Relaxed point defects in Y2MoO6 (C2/c)

Each is one defect in a periodic cell, named by the atoms that it adds and removes. Nearby atoms may have rearranged, and its site needn't be the most stable one. Unless it was free, the lattice is the bulk crystal's, which may come from another functional.

One interstitial Se atom (Mo8O48SeY16, charge -2), loosely relaxed in r2SCAN:
73
Lattice="6.4942 5.5163 5.0859 -6.4942 5.5163 -5.0859 -3.3938 0 10.1535" pbc="T T T"
Y -4.455 4.201 -3.102
O -6.025 5.431 -2.158
O -3.202 6.162 -2.116
O -2.846 3.443 -1.656
O -1.551 7.924 -0.773
Y -5.537 7.027 -0.7
O -0.979 2.473 -0.466
Mo -2.567 3.756 0.132
O -4.474 3.645 0.193
O -1.048 4.918 0.176
O -6.841 5.754 0.396
Se -3.455 6 0.635
Y -0.462 1.147 1.23
Y -0.555 6.945 1.236
O -4.474 8.132 1.694
O -2.439 2.931 1.758
Y -6.027 4.244 1.914
O -1.933 8.464 2.058
Mo 1.79 4.021 2.19
O 0.61 5.296 2.469
O 0.112 2.748 2.787
O -7.637 5.311 2.936
Mo -3.497 7.135 2.915
O -1.994 6.049 2.962
O 0.653 8.086 3.267
O -4.911 6.143 3.416
O -4.962 3.341 3.845
O 2.361 3.374 3.801
Y -1.282 4.138 3.812
Y -1.259 9.828 3.785
O 2.518 6.391 4.519
Y -6.948 6.82 4.481
O -3.186 8.048 4.458
O -2.677 2.628 4.609
O 5.127 5.254 4.653
Mo 0.98 7.256 4.903
O -0.265 5.965 4.963
O -2.982 5.169 5.231
Mo -4.299 3.977 5.402
O -8.525 5.686 5.465
O -0.697 8.536 5.525
O -0.216 3.17 5.662
Y 3.509 4.259 5.695
O -5.763 4.895 5.804
Y -2.123 1.205 6.343
O -5.772 7.796 6.255
Y -2.021 7.011 6.357
O 1.174 7.465 6.72
O -3.988 2.99 6.885
O 1.554 5.007 6.948
O 4.275 5.686 7.204
O -3.529 8.415 7.177
Mo 0.181 3.957 7.303
O -1.141 5.155 7.515
O -3.805 5.833 7.678
Mo -5.106 7.069 7.807
O -1.452 2.563 8.005
Y 2.726 6.836 8.227
O -1.065 7.99 8.326
Y -2.937 4.01 8.858
Y -2.923 9.812 8.884
O 0.68 3.412 8.952
O 0.739 6.169 9.483
O 3.462 5.34 9.744
Mo -0.764 7.065 9.845
O -1.99 5.804 10.062
O -2.412 8.382 10.594
O -1.816 3.102 10.798
Y 1.906 4.221 10.75
O -0.105 7.752 11.378
O -0.08 4.93 12.028
O 2.637 5.681 12.295
Y 1.028 6.773 13.217

One interstitial Se atom (Mo8O48SeY16), loosely relaxed in r2SCAN:
73
Lattice="6.4942 5.5163 5.0859 -6.4942 5.5163 -5.0859 -3.3938 0 10.1535" pbc="T T T"
Y -4.829 4.132 -2.806
O -6.218 5.428 -2.016
O -3.32 5.991 -1.875
O -3.505 3.132 -1.109
O -1.603 7.852 -0.659
O -1.092 2.6 -0.493
Y -5.31 6.868 -0.53
O -1.38 5.131 0.016
Mo -2.677 3.942 0.312
O -6.873 5.737 0.474
O -4.11 4.948 0.669
Y -0.484 6.945 1.241
O -4.128 7.826 1.241
Y -0.48 1.213 1.272
O -2.311 3.086 1.841
Y -6.11 4.262 1.952
O -1.9 8.456 2.128
Mo 1.824 3.906 2.188
O 0.551 5.155 2.423
O -2.153 5.877 2.562
Mo -3.433 7.126 2.799
O 0.246 2.612 2.924
O -7.685 5.356 3.013
O -4.914 6.209 3.004
O 0.527 7.905 3.219
O -4.618 3.425 3.558
Y -1.106 4.114 3.736
O 2.475 3.275 3.761
Y -1.435 9.847 3.896
O 2.399 6.047 4.401
O -3.227 7.983 4.396
Y -6.981 6.856 4.542
O -2.546 2.581 4.586
O 5.13 5.28 4.714
Mo 0.984 7.083 4.779
O -0.252 5.864 5.043
O -2.707 5.208 5.107
Mo -3.896 3.856 5.192
O -5.258 5.395 5.28
O -0.667 8.451 5.524
O -8.55 5.707 5.602
Se -6.226 3.871 5.715
Y 3.512 4.23 5.695
O -0.131 3.13 5.755
O 1.624 7.771 6.316
Y -2.139 1.188 6.433
Y -2.141 7.051 6.369
O -6.022 7.83 6.504
O -3.771 3.056 6.833
O 1.547 4.957 7.005
O 4.221 5.724 7.209
O -3.647 8.41 7.216
Mo 0.079 3.975 7.349
O -1.193 5.198 7.568
O -3.939 5.838 7.658
Mo -5.265 7.001 7.941
O -1.445 2.625 8.041
Y 2.663 6.789 8.187
O -1.113 8.009 8.278
Y -3 4.022 8.842
O 0.753 3.339 8.926
Y -2.954 9.83 8.923
O 0.673 6.296 9.487
O 3.345 5.377 9.8
Mo -0.864 7.107 9.85
O -2.161 5.882 10.007
O -2.478 8.422 10.626
O -1.923 3.08 10.763
Y 1.821 4.212 10.83
O -0.36 7.484 11.626
O -0.136 4.9 11.964
O 2.578 5.695 12.353
Y 0.958 6.729 13.355

One interstitial Se atom (Mo8O48SeY16, charge +2), loosely relaxed in r2SCAN:
73
Lattice="6.4942 5.5163 5.0859 -6.4942 5.5163 -5.0859 -3.3938 0 10.1535" pbc="T T T"
Y -4.366 4.218 -3.11
O -5.969 5.271 -2.132
O -3.249 5.977 -1.768
O -3.374 3.234 -1.198
Y -5.205 6.771 -0.606
O -1.534 7.87 -0.58
O -1.098 2.571 -0.379
O -1.352 5.14 0.095
Mo -2.669 3.969 0.328
O -6.857 5.718 0.358
O -4.108 4.955 0.713
Y -0.398 1.163 1.293
Y -0.462 6.973 1.315
O -4.168 7.739 1.334
O -2.366 3.101 1.881
Y -6.116 4.243 1.927
O -1.894 8.427 2.174
Mo 1.769 3.878 2.264
O 0.518 5.145 2.468
O -2.191 5.87 2.597
O -7.689 5.391 2.904
Mo -3.491 7.066 2.867
O 0.205 2.575 2.979
O 0.674 7.915 3.18
O -4.943 6.118 3.257
Y 4.228 6.771 3.373
O 2.484 3.182 3.815
O -4.945 3.379 3.753
Y -1.232 4.062 3.789
Y -1.272 9.867 3.806
O 2.345 6.048 4.475
Y -6.965 6.757 4.487
O -3.207 7.961 4.452
O -2.654 2.657 4.596
O 5.122 5.267 4.689
Mo 0.897 7.094 4.762
O -0.379 5.882 5.021
O -3.037 5.251 5.121
Mo -4.286 4.009 5.346
O -8.533 5.661 5.482
O -0.65 8.426 5.472
Y 3.532 4.172 5.717
O -0.188 3.084 5.79
O -5.809 4.861 5.753
O 1.648 7.848 6.248
Y -1.893 1.416 6.37
Y -2.115 7.01 6.36
O -5.958 7.568 6.449
O -3.958 3.221 6.934
O 1.548 4.947 6.931
Mo 0.092 4.007 7.319
O 4.291 5.702 7.278
O -3.68 8.39 7.272
O -1.235 5.173 7.514
O -3.893 5.842 7.736
Mo -5.201 6.984 8.028
O -1.462 2.655 8.103
Y 2.738 6.992 8.05
O -1.207 8.136 8.241
O 0.805 3.227 8.818
Y -3.006 3.984 8.911
Y -2.926 9.859 8.887
O 0.538 6.387 9.064
O 3.181 5.377 9.844
Mo -0.948 7.175 9.778
O -2.098 5.858 10.029
O -2.324 8.426 10.58
Y 1.737 3.733 10.733
Se 1.853 6.322 10.75
O -1.896 3.03 10.843
O -0.052 7.566 11.355
O -0.12 4.776 12.097
O 2.691 6.007 12.385

One interstitial Se atom (Mo8O48SeY16, charge +4), loosely relaxed in r2SCAN:
73
Lattice="6.4942 5.5163 5.0859 -6.4942 5.5163 -5.0859 -3.3938 0 10.1535" pbc="T T T"
Y -4.251 4.325 -3.104
O -5.909 5.278 -2.036
O -3.253 6.012 -1.912
O -3.378 3.224 -1.248
O -1.435 7.635 -0.76
Y -5.162 6.756 -0.577
O -1.104 2.442 -0.481
O -1.375 4.994 0.064
Mo -2.72 3.857 0.329
O -6.797 5.72 0.424
O 0.607 8.715 0.556
O -4.04 4.985 0.758
Se -0.632 9.919 1.058
Y -0.467 6.789 1.226
Y -0.345 1.551 1.381
O -4.085 7.774 1.414
O -1.685 8.705 1.787
O -2.25 3.071 1.913
Y -6.006 4.237 1.952
Mo 1.853 3.972 2.239
O 0.531 5.138 2.492
O -2.146 5.987 2.602
O -7.608 5.359 2.901
Mo -3.596 6.973 2.933
O 0.256 2.641 3.112
O 0.572 7.906 3.213
O -4.978 5.965 3.324
O 2.564 3.249 3.745
O -5.057 3.174 3.886
Y -1.243 4.077 3.862
Y -1.226 9.839 4.007
O 2.392 6.081 4.338
O -3.078 8.019 4.283
Y -6.994 6.82 4.495
O 5.054 4.745 4.606
O -2.714 2.655 4.68
Mo 0.943 7.118 4.757
O -3.04 5.195 5.06
O -0.308 5.877 5.061
Mo -4.333 3.962 5.35
O -8.629 5.75 5.449
O -0.587 8.399 5.591
Y 3.034 4.327 5.674
O -5.804 4.945 5.714
O -0.105 3.146 5.823
O 1.829 7.892 6.183
Y -2.112 1.226 6.339
Y -2.087 6.909 6.334
O -5.963 7.838 6.404
O -4.18 3.025 6.887
O 4.268 5.751 7.011
O 1.459 5.05 7.071
O -3.565 8.336 7.067
Mo 0.035 3.955 7.406
O -3.892 5.74 7.539
O -1.218 5.219 7.691
Mo -5.173 6.966 7.823
O -1.514 2.658 8.045
Y 2.778 6.847 8.211
O -1.108 7.973 8.402
Y -2.806 9.752 8.583
O 0.858 3.137 8.809
Y -3.067 3.995 8.851
O 0.777 5.978 9.47
O 3.479 5.355 9.746
Mo -0.682 6.906 9.775
O -2.144 5.926 10.076
Y 1.862 4.188 10.722
O -1.99 3.097 10.863
O -0.326 7.761 11.297
O -0.156 5.001 11.921
O 2.596 5.665 12.323
Y 0.949 6.797 13.192

One interstitial Se atom (Mo8O48SeY16, charge +6), loosely relaxed in r2SCAN:
73
Lattice="6.4942 5.5163 5.0859 -6.4942 5.5163 -5.0859 -3.3938 0 10.1535" pbc="T T T"
Y -4.068 4.243 -3.095
O -6.079 4.896 -2.264
O -3.332 6.047 -1.872
O -3.451 3.255 -1.208
O -1.429 7.756 -0.754
O -1.136 2.624 -0.595
Y -5.194 6.821 -0.492
O -1.412 5.112 0.061
Mo -2.748 3.977 0.311
O -6.806 5.652 0.364
O 0.678 8.855 0.683
O -4.097 5.032 0.787
Y -0.424 1.912 1.269
Y -0.424 6.872 1.27
Se -0.423 10.136 1.271
O -3.969 7.745 1.399
O -2.279 3.145 1.884
O -1.525 8.855 1.855
Y -6.066 4.197 1.987
Mo 1.9 3.977 2.227
O 0.564 5.111 2.478
O -2.104 5.99 2.628
Mo -3.591 6.919 2.942
O -7.684 5.352 2.979
O 0.287 2.624 3.133
O -5.026 5.964 3.289
O 0.579 7.754 3.294
O 2.603 3.255 3.746
O -5.078 3.108 3.887
Y -1.218 4.086 3.895
Y -1.334 9.679 4.097
O -3.106 7.995 4.282
O 2.484 6.045 4.41
Y -7.04 6.87 4.472
O -2.716 2.664 4.68
O 5.234 4.896 4.805
Mo 0.987 7.017 4.834
O -3.071 5.211 5.023
O -0.265 5.777 5.152
Mo -4.35 3.964 5.314
Y 3.22 4.242 5.634
O -5.85 4.964 5.635
O -8.947 5.77 5.652
O -0.617 8.323 5.651
O -0.034 3.075 5.834
Y -2.121 1.199 6.346
Y -2.12 6.881 6.345
O 1.804 7.86 6.253
O -6.046 7.861 6.438
O -4.207 3.075 6.857
O 4.707 5.769 7.04
O -3.624 8.324 7.041
O 1.609 4.963 7.056
Mo 0.109 3.965 7.378
O -3.976 5.778 7.539
O -1.17 5.212 7.669
Mo -5.229 7.019 7.859
O -1.526 2.665 8.011
Y 2.798 6.869 8.219
O -1.137 7.994 8.41
Y -2.906 9.679 8.595
O 0.836 3.109 8.805
Y -3.025 4.086 8.797
O 0.784 5.964 9.401
O 3.443 5.353 9.713
Mo -0.651 6.918 9.749
O -2.139 5.99 10.064
Y 1.824 4.198 10.704
O -1.962 3.145 10.808
O -0.274 7.745 11.291
O -0.144 5.032 11.905
O 2.564 5.651 12.329
Y 0.951 6.822 13.183

One interstitial Se atom (Mo8O48SeY16, charge -1, atomic moments summing to 0.8 μB), loosely relaxed in r2SCAN:
73
Lattice="6.4942 5.5163 5.0859 -6.4942 5.5163 -5.0859 -3.3938 0 10.1535" pbc="T T T"
Y -4.442 4.24 -3.103
O -6.018 5.457 -2.151
O -3.182 6.114 -2.121
O -2.91 3.414 -1.592
Y -5.574 7.079 -0.692
O -1.591 7.86 -0.696
O -0.934 2.493 -0.482
Mo -2.447 3.72 0.142
O -1.021 4.941 0.192
O -4.436 3.773 0.34
O -6.847 5.748 0.404
Se -3.599 5.793 0.603
Y -0.46 1.14 1.239
Y -0.453 6.988 1.266
O -4.452 8.066 1.611
O -2.398 2.893 1.761
Y -6.103 4.203 1.969
O -1.957 8.424 2.06
Mo 1.807 4.033 2.185
O 0.628 5.308 2.482
O 0.116 2.765 2.769
O -2.029 6.027 2.872
Mo -3.496 7.133 2.913
O -7.662 5.339 2.951
O 0.64 8.123 3.278
O -4.909 6.12 3.366
O 2.385 3.356 3.782
Y -1.307 4.128 3.788
Y -1.239 9.842 3.79
O -4.988 3.302 3.861
O 2.499 6.435 4.51
Y -6.934 6.832 4.486
O -3.217 8.005 4.464
O -2.689 2.621 4.603
O 5.115 5.267 4.648
O -0.296 5.946 4.937
Mo 0.93 7.234 4.895
O -2.986 5.166 5.208
Mo -4.304 3.973 5.399
O -8.521 5.717 5.471
O -0.715 8.511 5.523
O -0.233 3.183 5.646
Y 3.515 4.242 5.688
O -5.754 4.923 5.778
Y -2.128 1.208 6.343
O -5.803 7.818 6.304
Y -2.06 6.999 6.375
O 1.187 7.455 6.687
O -3.992 3.016 6.9
O 1.566 4.978 6.92
O 4.285 5.658 7.209
O -3.552 8.416 7.212
Mo 0.179 3.947 7.291
O -1.122 5.166 7.523
O -3.805 5.843 7.679
Mo -5.117 7.068 7.838
O -1.427 2.583 7.99
Y 2.729 6.808 8.227
O -1.054 8.012 8.311
Y -2.88 4.043 8.844
O 0.73 3.382 8.92
Y -2.93 9.839 8.891
O 0.741 6.147 9.471
O 3.46 5.32 9.746
Mo -0.727 7.09 9.832
O -1.984 5.862 10.064
O -2.396 8.429 10.599
O -1.799 3.146 10.778
Y 1.893 4.223 10.764
O -0.075 7.786 11.358
O -0.078 4.966 12.029
O 2.63 5.691 12.289
Y 1.023 6.774 13.211

One interstitial Se atom (Mo8O48SeY16, charge +1, atomic moments summing to 0.8 μB), loosely relaxed in r2SCAN:
73
Lattice="6.4942 5.5163 5.0859 -6.4942 5.5163 -5.0859 -3.3938 0 10.1535" pbc="T T T"
Y -4.812 4.138 -2.802
O -6.212 5.414 -2.019
O -3.307 5.995 -1.886
O -3.492 3.146 -1.125
O -1.577 7.861 -0.648
O -1.101 2.593 -0.483
Y -5.302 6.87 -0.539
O -1.379 5.127 0.032
Mo -2.673 3.935 0.321
O -6.871 5.744 0.469
O -4.104 4.952 0.673
Y -0.487 1.204 1.274
Y -0.5 6.947 1.259
O -4.153 7.816 1.263
O -2.311 3.083 1.855
Y -6.092 4.277 1.918
O -1.907 8.446 2.126
Mo 1.832 3.902 2.178
O 0.551 5.147 2.423
O -2.163 5.876 2.574
Mo -3.45 7.118 2.811
O 0.259 2.606 2.918
O -7.674 5.333 3.029
O -4.933 6.202 3.069
O 0.533 7.916 3.216
O -4.615 3.448 3.537
O 2.497 3.271 3.745
Y -1.078 4.116 3.727
Y -1.434 9.835 3.892
O 2.399 6.049 4.394
O -3.229 7.976 4.4
Y -7.025 6.917 4.528
O -2.561 2.56 4.607
O 5.129 5.273 4.721
Mo 0.989 7.084 4.774
O -0.257 5.875 5.038
O -2.692 5.167 5.116
Mo -3.868 3.816 5.161
O -5.239 5.482 5.37
O -0.675 8.455 5.54
Se -6.221 4.031 5.626
O -8.549 5.699 5.599
O -0.135 3.143 5.739
Y 3.506 4.224 5.693
O 1.633 7.78 6.305
Y -2.144 1.148 6.438
Y -2.136 7.045 6.366
O -6.034 7.867 6.516
O -3.901 3.059 6.829
O 1.54 4.966 6.995
O 4.216 5.713 7.212
O -3.637 8.405 7.218
Mo 0.071 3.987 7.333
O -1.202 5.206 7.567
O -3.941 5.851 7.668
Mo -5.259 7.027 7.943
O -1.491 2.629 8.007
Y 2.647 6.758 8.169
O -1.073 7.965 8.349
Y -3.035 4.01 8.827
O 0.729 3.337 8.908
Y -2.972 9.82 8.93
O 0.671 6.238 9.501
O 3.347 5.37 9.8
Mo -0.881 7.023 9.881
O -2.151 5.807 10.031
O -2.4 8.377 10.623
O -1.924 3.076 10.75
Y 1.813 4.217 10.826
O -0.236 7.596 11.558
O -0.158 4.945 11.949
O 2.579 5.677 12.364
Y 0.958 6.727 13.351

One interstitial Se atom (Mo8O48SeY16, charge +3, atomic moments summing to 0.8 μB), loosely relaxed in r2SCAN:
73
Lattice="6.4942 5.5163 5.0859 -6.4942 5.5163 -5.0859 -3.3938 0 10.1535" pbc="T T T"
Y -4.355 4.224 -3.107
O -5.952 5.279 -2.136
O -3.241 5.984 -1.77
O -3.386 3.24 -1.191
Y -5.186 6.779 -0.614
O -1.517 7.874 -0.591
O -1.1 2.563 -0.395
O -1.356 5.135 0.091
Mo -2.675 3.969 0.332
O -6.836 5.704 0.348
O -4.102 4.962 0.726
Y -0.383 1.17 1.286
Y -0.489 6.955 1.324
O -4.177 7.745 1.34
O -2.357 3.089 1.882
Y -6.107 4.242 1.932
Mo 1.786 3.892 2.247
O -1.9 8.419 2.167
O 0.535 5.148 2.478
O -2.201 5.868 2.607
O -7.713 5.376 2.893
Mo -3.501 7.067 2.873
O 0.223 2.581 2.979
O 0.646 7.927 3.185
O -4.951 6.107 3.265
Y 4.199 6.775 3.385
O 2.518 3.207 3.779
O -4.96 3.355 3.789
Y -1.232 4.04 3.793
Y -1.225 9.835 3.782
O -3.222 7.978 4.449
O 2.339 6.056 4.48
Y -6.974 6.759 4.492
O -2.677 2.614 4.612
O 5.123 5.266 4.668
Mo 0.881 7.096 4.761
O -0.384 5.878 5.018
O -3.022 5.249 5.112
Mo -4.311 4.056 5.342
O -8.536 5.645 5.476
O -0.652 8.422 5.483
Y 3.541 4.167 5.715
O -0.189 3.088 5.8
O -5.821 4.911 5.755
O 1.642 7.862 6.243
Y -1.818 1.412 6.379
Y -2.119 7.006 6.355
O -5.946 7.58 6.442
O -4 3.213 6.91
O 1.556 4.969 6.934
Mo 0.104 4.021 7.33
O 4.311 5.685 7.285
O -3.663 8.401 7.261
O -1.215 5.188 7.54
O -3.889 5.84 7.723
Mo -5.196 6.985 8.02
Y 2.752 6.978 7.977
O -1.469 2.655 8.106
O -1.156 8.069 8.264
O 0.802 3.235 8.826
Y -3.02 3.978 8.903
Y -2.934 9.835 8.908
O 0.572 6.277 9.211
O 3.08 5.43 9.839
Mo -0.973 7.151 9.82
O -2.12 5.839 10.054
O -2.324 8.404 10.584
Se 1.903 6.478 10.731
O -1.907 3.023 10.845
Y 1.72 3.76 10.755
O -0.061 7.59 11.379
O -0.095 4.794 11.996
O 2.628 5.952 12.306

One interstitial Se atom (Mo8O48SeY16, charge +5, atomic moments summing to 0.9 μB), loosely relaxed in r2SCAN:
73
Lattice="6.4942 5.5163 5.0859 -6.4942 5.5163 -5.0859 -3.3938 0 10.1535" pbc="T T T"
Y -4.063 4.29 -3.118
O -6.025 4.96 -2.18
O -3.295 6.053 -1.859
O -3.413 3.252 -1.223
O -1.423 7.777 -0.74
O -1.113 2.59 -0.557
Y -5.193 6.793 -0.532
O -1.387 5.11 0.045
Mo -2.718 3.965 0.303
O -6.809 5.671 0.367
O 0.692 8.821 0.674
O -4.082 5.017 0.766
Y -0.424 1.736 1.269
Y -0.424 6.852 1.27
Se -0.423 10.078 1.269
O -3.981 7.756 1.392
O -2.252 3.141 1.865
O -1.538 8.821 1.865
Y -6.056 4.202 1.966
Mo 1.871 3.965 2.236
O 0.54 5.11 2.494
O -2.112 5.987 2.612
O -7.666 5.353 2.929
Mo -3.591 6.931 2.929
O 0.264 2.589 3.095
O -5.009 5.957 3.277
O 0.576 7.777 3.279
O 2.565 3.252 3.762
O -5.085 3.121 3.891
Y -1.219 4.07 3.871
Y -1.351 9.731 4.085
O -3.106 7.997 4.278
O 2.447 6.052 4.396
Y -7.024 6.839 4.48
O -2.717 2.66 4.665
O 5.178 4.961 4.717
Mo 0.96 7.031 4.823
O -3.049 5.204 5.028
O -0.298 5.795 5.129
Mo -4.324 3.951 5.315
O -8.681 5.793 5.579
O -0.629 8.344 5.632
Y 3.216 4.29 5.656
O -5.794 4.975 5.655
O -0.066 3.071 5.825
O 1.785 7.857 6.245
Y -2.121 1.211 6.345
Y -2.121 6.892 6.346
O -6.027 7.858 6.446
O -4.175 3.071 6.867
O 1.553 4.974 7.037
O 4.439 5.793 7.113
O -3.612 8.344 7.06
Mo 0.082 3.951 7.377
O -3.944 5.796 7.563
O -1.192 5.204 7.665
Mo -5.202 7.032 7.869
O -1.525 2.66 8.025
Y 2.782 6.838 8.211
O -1.136 7.996 8.414
Y -2.89 9.731 8.606
O 0.843 3.122 8.802
Y -3.023 4.07 8.821
O 0.766 5.956 9.414
O 3.425 5.352 9.763
Mo -0.651 6.931 9.762
O -2.13 5.987 10.079
Y 1.814 4.202 10.726
O -1.989 3.142 10.827
O -0.261 7.756 11.299
O -0.159 5.017 11.926
O 2.567 5.671 12.325
Y 0.951 6.793 13.223
